Relaxed structures: Pm-3m Ti3AlN(100) on I4/mmm Pt2Si(112)

4 cells of Ti3AlN(100) on 3 of Pt2Si(112), with [010] along [11-1]; the film is strained by +1.6% and −0.8% in the plane and −0.2% along its normal. The learned potential PET-MAD placed the film on the substrate, for up to three pairs of terminations. DFT then relaxed up to 6 Å on each side of the interface, with the rest of the substrate held and the rest of the film rigid, and the same atoms of each slab alone.

The interface (12 Al, 12 N, 36 Pt, 18 Si and 36 Ti atoms), relaxed in r2SCAN+rVV10:
114
Lattice="4.0764 0 0 0 16.7071 0 0 0 35.84" pbc="T T F"
Si 2.414 2.789 6.62
Si 2.414 8.358 6.62
Si 2.414 13.927 6.62
Pt 0.376 1.43 6.733
Pt 0.377 4.143 6.736
Pt 0.376 6.999 6.733
Pt 0.377 9.712 6.736
Pt 0.376 12.568 6.733
Pt 0.377 15.281 6.736
Si 0.363 0.004 8.624
Si 0.363 5.572 8.624
Si 0.363 11.141 8.624
Pt 2.404 1.387 8.691
Pt 2.404 4.186 8.694
Pt 2.404 6.956 8.691
Pt 2.404 9.755 8.694
Pt 2.404 12.525 8.691
Pt 2.404 15.323 8.694
Pt 0.334 1.393 10.684
Si 2.37 2.785 10.677
Pt 0.334 4.177 10.684
Pt 0.334 6.962 10.684
Si 2.37 8.354 10.677
Pt 0.334 9.746 10.684
Pt 0.334 12.531 10.684
Si 2.37 13.923 10.677
Pt 0.334 15.315 10.684
Pt 2.362 1.369 12.66
Pt 2.362 4.196 12.66
Si 0.324 5.608 12.71
Pt 2.362 6.971 12.725
Pt 2.361 9.738 12.684
Si 0.324 11.136 12.666
Pt 2.361 12.534 12.683
Pt 2.362 15.301 12.726
Si 0.324 16.664 12.711
Si 2.35 2.779 14.625
Pt 0.315 9.668 14.608
Pt 0.315 12.598 14.607
Pt 0.312 1.394 14.661
Pt 0.313 4.164 14.656
Pt 0.311 6.919 14.79
Si 2.351 8.248 14.849
Si 2.351 14.018 14.847
Pt 0.31 15.347 14.791
Si 0.307 11.133 16.427
Pt 2.342 1.423 16.674
Pt 2.343 4.13 16.671
Si 0.302 5.443 16.744
Pt 2.344 9.78 16.719
Pt 2.344 12.48 16.715
Si 0.302 0.11 16.751
Pt 2.332 6.965 17.054
Pt 2.332 15.293 17.055
Ti 0.284 2.762 18.607
Ti 0.288 7.029 18.896
Ti 0.285 11.11 18.929
Ti 0.287 15.199 18.889
Al 2.323 0.589 18.984
Al 2.323 4.933 18.988
Al 2.326 8.999 19.026
Al 2.326 13.225 19.034
N 0.286 2.759 20.804
Ti 2.324 2.758 20.841
Ti 0.286 0.693 20.887
Ti 0.286 4.823 20.89
N 0.286 6.917 20.96
Ti 2.324 6.908 20.96
Ti 0.286 9.006 20.991
N 0.286 11.113 20.952
Ti 2.324 11.111 21.019
Ti 0.286 13.219 20.99
N 0.286 15.308 20.956
Ti 2.324 15.317 20.956
Ti 0.286 2.755 22.945
Al 2.323 0.699 22.97
Al 2.323 4.818 22.971
Ti 0.285 6.885 23.006
Al 2.323 9.012 23.006
Ti 0.285 11.113 23.009
Al 2.323 13.213 23.004
Ti 0.285 15.339 23.004
Ti 0.287 0.673 25.037
N 0.283 2.761 25.035
Ti 2.32 2.757 25.036
Ti 0.287 4.85 25.037
N 0.283 6.938 25.035
Ti 2.32 6.934 25.036
Ti 0.287 9.027 25.037
N 0.283 11.115 25.035
Ti 2.32 11.11 25.036
Ti 0.287 13.203 25.037
N 0.283 15.292 25.035
Ti 2.32 15.287 25.036
Al 2.325 0.673 27.085
Ti 0.285 2.762 27.077
Al 2.325 4.85 27.085
Ti 0.285 6.939 27.077
Al 2.325 9.027 27.085
Ti 0.285 11.116 27.077
Al 2.325 13.204 27.085
Ti 0.285 15.293 27.077
Ti 0.285 0.671 28.933
Ti 2.322 2.761 28.934
Ti 0.285 4.847 28.933
Ti 2.322 6.938 28.934
Ti 0.285 9.024 28.933
Ti 2.322 11.115 28.934
Ti 0.285 13.201 28.933
Ti 2.322 15.292 28.934
N 0.287 2.759 29.266
N 0.287 6.936 29.266
N 0.287 11.112 29.266
N 0.287 15.289 29.266

The strained slab of Pm-3m Ti3AlN(100) alone (12 Al, 12 N and 36 Ti atoms), relaxed in r2SCAN+rVV10:
60
Lattice="4.0764 0 0 0 16.7071 0 0 0 24" pbc="T T F"
Ti 0.277 2.742 6.846
Ti 0.277 6.919 6.846
Ti 0.277 11.095 6.846
Ti 0.277 15.272 6.846
Al 2.315 0.654 6.884
Al 2.315 4.831 6.884
Al 2.315 9.007 6.884
Al 2.315 13.184 6.884
N 0.276 2.742 8.83
N 0.276 6.919 8.83
N 0.276 11.096 8.83
N 0.276 15.273 8.83
Ti 0.277 0.654 8.919
Ti 2.315 2.742 8.891
Ti 0.277 4.83 8.919
Ti 2.315 6.919 8.891
Ti 0.277 9.007 8.92
Ti 2.315 11.095 8.891
Ti 0.277 13.184 8.919
Ti 2.315 15.272 8.891
Al 2.314 0.654 10.893
Ti 0.277 2.742 10.881
Al 2.314 4.831 10.893
Ti 0.277 6.919 10.881
Al 2.314 9.008 10.893
Ti 0.277 11.096 10.881
Al 2.314 13.185 10.893
Ti 0.277 15.272 10.881
Ti 0.279 0.657 12.925
N 0.275 2.745 12.924
Ti 2.312 2.74 12.924
Ti 0.279 4.833 12.925
N 0.275 6.922 12.924
Ti 2.312 6.917 12.924
Ti 0.279 9.01 12.925
N 0.275 11.098 12.924
Ti 2.312 11.094 12.924
Ti 0.279 13.187 12.925
N 0.275 15.275 12.924
Ti 2.312 15.271 12.924
Al 2.316 0.657 14.973
Ti 0.277 2.746 14.965
Al 2.316 4.834 14.973
Ti 0.277 6.923 14.965
Al 2.316 9.01 14.973
Ti 0.277 11.099 14.965
Al 2.316 13.187 14.973
Ti 0.277 15.276 14.965
Ti 0.276 0.654 16.822
Ti 2.314 2.745 16.823
Ti 0.276 4.831 16.822
Ti 2.314 6.922 16.823
Ti 0.276 9.008 16.822
Ti 2.314 11.099 16.823
Ti 0.276 13.185 16.822
Ti 2.314 15.275 16.823
N 0.278 2.742 17.155
N 0.278 6.919 17.155
N 0.278 11.096 17.155
N 0.278 15.273 17.155

The interface (12 Al, 12 N, 36 Pt, 18 Si and 36 Ti atoms), relaxed in r2SCAN+rVV10:
114
Lattice="4.0764 0 0 0 16.7071 0 0 0 35.84" pbc="T T F"
Si 2.414 2.789 6.653
Si 2.414 8.358 6.653
Si 2.414 13.927 6.653
Pt 0.376 1.43 6.766
Pt 0.377 4.143 6.77
Pt 0.376 6.999 6.766
Pt 0.377 9.712 6.77
Pt 0.376 12.568 6.766
Pt 0.377 15.281 6.77
Si 0.363 0.004 8.658
Pt 2.404 1.387 8.724
Pt 2.404 4.186 8.727
Si 0.363 5.572 8.658
Pt 2.404 6.956 8.724
Pt 2.404 9.755 8.727
Si 0.363 11.141 8.658
Pt 2.404 12.525 8.724
Pt 2.404 15.323 8.727
Pt 0.334 1.393 10.718
Si 2.37 2.785 10.711
Pt 0.334 4.177 10.717
Pt 0.334 6.962 10.718
Si 2.37 8.354 10.711
Pt 0.334 9.746 10.717
Pt 0.334 12.531 10.718
Si 2.37 13.923 10.711
Pt 0.334 15.315 10.717
Si 0.329 0 12.688
Pt 2.367 1.405 12.697
Pt 2.368 6.936 12.685
Pt 2.368 9.773 12.685
Pt 2.367 15.303 12.697
Pt 2.367 4.178 12.777
Si 0.33 5.538 12.759
Si 0.33 11.17 12.759
Pt 2.367 12.531 12.777
Pt 0.326 1.483 14.594
Si 2.364 8.354 14.607
Pt 0.326 15.225 14.594
Pt 0.326 6.966 14.689
Pt 0.326 9.742 14.689
Si 2.363 2.9 14.852
Pt 0.324 4.238 14.89
Pt 0.324 12.47 14.89
Si 2.363 13.809 14.852
Si 0.324 0.001 16.397
Pt 2.362 1.33 16.641
Pt 2.362 7.014 16.63
Pt 2.362 9.696 16.63
Pt 2.362 15.379 16.641
Pt 2.36 4.193 17.049
Si 0.324 5.709 17.039
Si 0.323 11 17.039
Pt 2.36 12.516 17.049
Ti 0.324 8.355 18.352
Ti 0.322 0.001 18.807
N 0.323 6.275 18.93
N 0.323 10.434 18.93
Ti 2.361 2.181 18.992
Ti 2.361 14.528 18.992
Ti 2.361 6.136 19.099
Ti 2.361 10.573 19.099
N 0.323 2.073 19.166
Ti 0.323 4.126 19.241
Ti 0.322 12.583 19.241
N 0.323 14.636 19.166
Ti 0.323 6.443 21.042
Al 2.361 8.354 20.984
Ti 0.323 10.265 21.042
Al 2.361 0.001 21.093
Al 2.361 4.176 21.116
Al 2.361 12.533 21.116
Ti 0.322 1.902 21.162
Ti 0.322 14.807 21.162
Ti 0.323 4.192 23.012
Ti 0.323 12.517 23.012
Ti 2.36 2.06 23.14
N 0.322 6.27 23.105
Ti 2.36 6.322 23.056
N 0.322 10.44 23.105
Ti 2.36 10.387 23.056
Ti 2.36 14.649 23.14
Ti 0.322 0.001 23.241
N 0.322 2.111 23.16
Ti 0.322 8.354 23.179
N 0.322 14.599 23.16
Al 2.36 0.001 25.146
Al 2.36 4.178 25.146
Al 2.36 8.355 25.146
Al 2.36 12.531 25.146
Ti 0.322 2.089 25.166
Ti 0.322 6.266 25.166
Ti 0.322 10.443 25.166
Ti 0.322 14.619 25.166
Ti 0.321 0 27.185
N 0.321 2.089 27.21
Ti 2.357 2.088 27.206
Ti 0.321 4.177 27.185
N 0.321 6.266 27.21
Ti 2.357 6.264 27.206
Ti 0.321 8.354 27.185
N 0.321 10.442 27.21
Ti 2.357 10.441 27.206
Ti 0.321 12.531 27.185
N 0.321 14.619 27.21
Ti 2.357 14.618 27.206
Al 2.36 0.003 29.141
Al 2.36 4.179 29.141
Al 2.36 8.356 29.141
Al 2.36 12.533 29.141
Ti 0.317 2.091 29.209
Ti 0.317 6.267 29.209
Ti 0.317 10.444 29.209
Ti 0.317 14.621 29.209

The strained slab of Pm-3m Ti3AlN(100) alone (12 Al, 12 N and 36 Ti atoms), relaxed in r2SCAN+rVV10:
60
Lattice="4.0764 0 0 0 16.7071 0 0 0 24" pbc="T T F"
N 0.324 2.088 6.839
N 0.324 6.264 6.84
N 0.324 10.441 6.841
N 0.324 14.618 6.84
Ti 2.362 2.089 7.146
Ti 2.362 6.265 7.146
Ti 2.362 10.442 7.147
Ti 2.362 14.619 7.147
Ti 0.324 0 7.161
Ti 0.324 4.176 7.163
Ti 0.324 8.352 7.162
Ti 0.324 12.53 7.166
Al 2.362 0 9.008
Ti 0.324 2.087 9.032
Al 2.362 4.176 9.009
Ti 0.324 6.265 9.033
Al 2.362 8.353 9.008
Ti 0.324 10.44 9.033
Al 2.362 12.53 9.009
Ti 0.324 14.621 9.033
Ti 0.325 0 11.078
N 0.323 2.089 11.068
Ti 2.361 2.088 11.069
Ti 0.325 4.177 11.076
N 0.323 6.265 11.068
Ti 2.361 6.264 11.068
Ti 0.325 8.353 11.077
N 0.323 10.442 11.068
Ti 2.361 10.441 11.068
Ti 0.325 12.53 11.075
N 0.323 14.619 11.068
Ti 2.362 14.619 11.068
Al 2.363 -0.001 13.092
Ti 0.324 2.087 13.112
Al 2.363 4.176 13.092
Ti 0.324 6.264 13.112
Al 2.363 8.353 13.092
Ti 0.324 10.441 13.112
Al 2.363 12.529 13.092
Ti 0.324 14.617 13.112
Ti 0.324 -0.002 15.131
Ti 0.324 4.175 15.131
Ti 0.324 8.352 15.131
Ti 0.324 12.529 15.131
N 0.323 2.087 15.156
Ti 2.359 2.086 15.152
N 0.323 6.264 15.156
Ti 2.359 6.263 15.152
N 0.323 10.44 15.156
Ti 2.359 10.439 15.152
N 0.323 14.617 15.156
Ti 2.359 14.616 15.152
Al 2.362 0.001 17.087
Al 2.362 4.177 17.087
Al 2.362 8.354 17.087
Al 2.362 12.531 17.087
Ti 0.32 2.089 17.154
Ti 0.32 6.265 17.154
Ti 0.32 10.442 17.154
Ti 0.32 14.619 17.154
